Orthorhombic Cu2SnSe2Te from first principles

This crystal was built from Ag2SnS2Te (Imm2; itself a constructed crystal) by replacing Ag by Cu, then replacing S by Se.

How was it computed?
We optimised the atoms and lattice with plane-wave r2SCAN in our DFT code, keeping the symmetry. We then ran TASK (VASP) on the result. For comparison we relaxed it with PBEsol (our DFT code) and the machine-learned potential MACE-MPA-0.

Computing times, on virtual CPUs of a shared AMD EPYC server
Method | k-points | One run
r2SCAN (our DFT code) | 10×10×10 | 4.5 min on 1 CPU
r2SCAN (VASP) | 10×10×10 | not given
PBEsol (our DFT code) | 10×10×10 | 2.8 min on 1 CPU
TASK (VASP) | 10×10×10 | not given
r2SCAN (our DFT code, second run) | 10×10×10 | 2.3 min on 1 CPU
HSE06 (our DFT code) | 10×10×10 | 2.2 min on 16 CPUs
MACE-MPA-0 | n/a | under 1 s on 1 CPU
One run is the wall time to compute the 6-atom cell from scratch, at fixed geometry with those k-points, plus any analysis of its bands, orbitals and charges, which differs between methods.

Spin-orbit coupling is left out of the properties listed below, though the crystal holds Te. TASK is a meta-GGA for band gaps, whose exchange depends strongly on the kinetic energy density, with LDA correlation. The density of states is a broadened average over interpolated bands, and can be 20% or more from the value at the Fermi level itself.

Where are the atoms?
The crystal is orthorhombic (Imm2). Its primitive cell in extended XYZ format, in Å:
6
Lattice="-4.1644 0 0 0 0 -5.8416 2.0822 -6.1554 -2.9208" pbc="T T T"
Se 0 -2.213 -1.739
Se -2.082 -3.942 -4.66
Cu 0 -3.953 -5.909
Cu -2.082 -2.202 -2.988
Sn 0 0 -0.427
Te -2.082 0 -4.365

What is known of its stability?
At 0 K, MACE-MPA-0 finds no imaginary vibration in a supercell of 24 atoms.

What does the calculation predict?
Property | Method and value
Band gap (eV) | r2SCAN gives 0.00, PBEsol gives 0.00, TASK gives 0.12
Formation energy (eV/atom) | r2SCAN gives −0.274, PBEsol gives −0.192, MACE-MPA-0 gives −0.249
Volume per atom (Å³) | r2SCAN gives 24.96, PBEsol gives 24.33, MACE-MPA-0 gives 25.78
Bulk modulus (GPa) | MACE-MPA-0 gives 49
Density of states at E_F (states/eV per atom) | r2SCAN gives 0.04, PBEsol gives 0.11

It has no band gap in r2SCAN, and the states at the Fermi level are mainly Se p and Cu d.